Relaxed structures from a DFT study of the aqueous cleavage of the Si-O bond of Si(CH2SiH3)(OH)2-OSiH3 (a cluster model of a low-k film or a silane's monolayer) by acid hydrolysis with H3O⁺; 3 further explicit waters

They can include metastable forms and fragments. Learned potentials proposed many of the starting structures.

The reactants' complex (1 C, 19 H, 7 O and 3 Si atoms, charge +1, singlet), relaxed in B3LYP-D4 in a continuum of water:
30
pbc="F F F"
O -1.155 0.68 -1.111
Si -0.974 -0.272 0.246
O 0.539 -0.887 0.127
C -2.199 -1.641 0.306
Si -2.221 -2.696 1.859
O -1.114 0.677 1.563
Si -0.856 2.115 2.324
O 0.749 0.732 -2.915
O 1.457 -1.669 -2.376
O 2.608 0.777 0.658
O 2.604 2.041 -1.787
H -2.003 1.119 -1.285
H 0.934 -2.369 -2.797
H -2.019 -2.301 -0.561
H -3.207 -1.21 0.175
H -0.886 -3.298 2.11
H -2.596 -1.882 3.043
H -3.208 -3.798 1.72
H -1.387 3.225 1.498
H 0.6 2.311 2.537
H -1.554 2.074 3.628
H -0.038 0.794 -2.287
H 1.502 1.308 -2.486
H 3.448 0.333 0.863
H 1.128 -1.609 -1.449
H 1.057 -0.247 -2.829
H 1.312 -0.305 0.351
H 2.426 1.344 1.425
H 2.405 2.985 -1.678
H 2.648 1.668 -0.872

The products' complex (1 C, 19 H, 7 O and 3 Si atoms, charge +1, singlet), relaxed in B3LYP-D4 in a continuum of water:
30
pbc="F F F"
O -1.571 -0.874 1.575
Si -1.255 -1.279 0.001
O -1.738 -2.847 -0.12
C -2.068 -0.178 -1.233
Si -1.52 -0.32 -3.022
O 1.626 1.244 -0.45
Si 1.341 2.526 -1.471
O 2.015 0.864 2.078
O -0.319 1.09 3.005
O 2.145 -1.755 1.794
O 0.369 -1.104 -0.186
H 1.122 0.391 -0.531
H -1.769 -3.274 -0.989
H -3.157 -0.36 -1.19
H -1.908 0.869 -0.916
H -2.36 0.538 -3.896
H -1.628 -1.724 -3.498
H -0.106 0.11 -3.168
H -0.115 2.774 -1.6
H 1.913 2.262 -2.812
H 2.013 3.689 -0.85
H -2.429 -1.113 1.96
H 2.155 -0.135 2.056
H 1.06 1.003 2.486
H -0.724 1.948 2.801
H -0.836 0.419 2.494
H 2.997 -2.146 1.538
H 1.828 -2.287 2.542
H 1.936 1.134 1.103
H 0.984 -1.466 0.498

An intermediate (1 C, 19 H, 7 O and 3 Si atoms, charge +1, singlet), relaxed in B3LYP-D4 in a continuum of water:
30
pbc="F F F"
O 0.446 -1.086 1.45
Si 0.295 -0.102 0.124
O 1.521 0.962 -0.226
C -1.299 -0.071 -0.827
Si -1.362 1.224 -2.18
O -0.321 1.36 1.268
Si 0.479 2.824 1.571
O 3.512 -2.075 -0.448
O -0.281 -3.583 -1.432
O 1.05 -1.396 -0.955
O -2.547 0.998 2.483
H 0.202 -0.698 2.303
H 2.205 0.698 -0.856
H -2.14 0.127 -0.144
H -1.481 -1.051 -1.295
H -1.227 2.592 -1.617
H -2.655 1.154 -2.91
H -0.268 1.019 -3.164
H -0.394 3.516 2.547
H 1.8 2.56 2.173
H 0.585 3.621 0.335
H 4.143 -1.647 -1.049
H 3.783 -1.79 0.44
H 2.007 -1.664 -0.762
H -1.15 -3.383 -1.816
H -0.477 -4.073 -0.617
H -1.217 1.209 1.744
H 0.521 -2.241 -1.128
H -2.483 0.27 3.123
H -3.245 0.727 1.865
